Relaxed structures: Fm-3m HoTe(100) on Fm-3m TiN(100)

1 cell of HoTe(100) on 2 of TiN(100), with [01-1] along [001]; the film is strained by −1.7% and −1.7% in the plane and +0.5% along its normal. The learned potential PET-MAD placed the film on the substrate, for up to three pairs of terminations. DFT then relaxed up to 6 Å on each side of the interface, with the rest of the substrate held and the rest of the film rigid, and the same atoms of each slab alone.

The interface (4 Ho, 12 N, 4 Te and 12 Ti atoms), relaxed in r2SCAN+rVV10:
32
Lattice="2.9929 2.9929 0 -2.9929 2.9929 0 0 0 38.4" pbc="T T F"
N -2.991 2.993 7.295
N 0.001 2.993 7.295
Ti -1.496 4.487 7.477
Ti 1.497 4.487 7.477
Ti -0.002 2.991 9.478
Ti 2.991 2.991 9.478
N -1.497 4.488 9.458
N 1.496 4.488 9.458
Ti 1.494 1.496 11.558
N 0 2.992 11.588
Ti 1.494 4.489 11.558
N 0 5.984 11.588
N 1.495 1.496 13.645
Ti -0.001 2.992 13.716
Ti 2.991 2.993 13.716
N 1.494 4.489 13.669
Ti 1.495 1.496 15.76
N -0.002 2.992 15.823
N 2.992 2.992 15.823
Ti 1.495 4.488 15.784
N 1.495 1.496 17.848
Ti -0.001 2.993 17.811
Ti 2.992 2.992 17.811
N 1.495 4.489 18.149
Ho -1.496 1.496 20.505
Te -1.495 4.489 20.999
Te -1.493 1.496 23.929
Ho -1.493 4.489 23.99
Te -1.493 4.489 26.981
Ho -1.492 1.494 27.73
Ho 1.498 1.498 30.01
Te -1.494 1.5 30.838

The strained slab of Fm-3m HoTe(100) alone (4 Ho and 4 Te atoms), relaxed in r2SCAN+rVV10:
8
Lattice="2.9929 2.9929 0 -2.9929 2.9929 0 0 0 24" pbc="T T F"
Te -1.486 4.48 6.97
Ho -1.486 1.487 7.751
Ho -1.487 4.48 10.069
Te -1.487 1.487 10.746
Te -1.496 4.486 13.291
Ho 1.498 4.484 14.04
Ho 1.494 1.495 16.32
Te 1.495 4.489 17.148
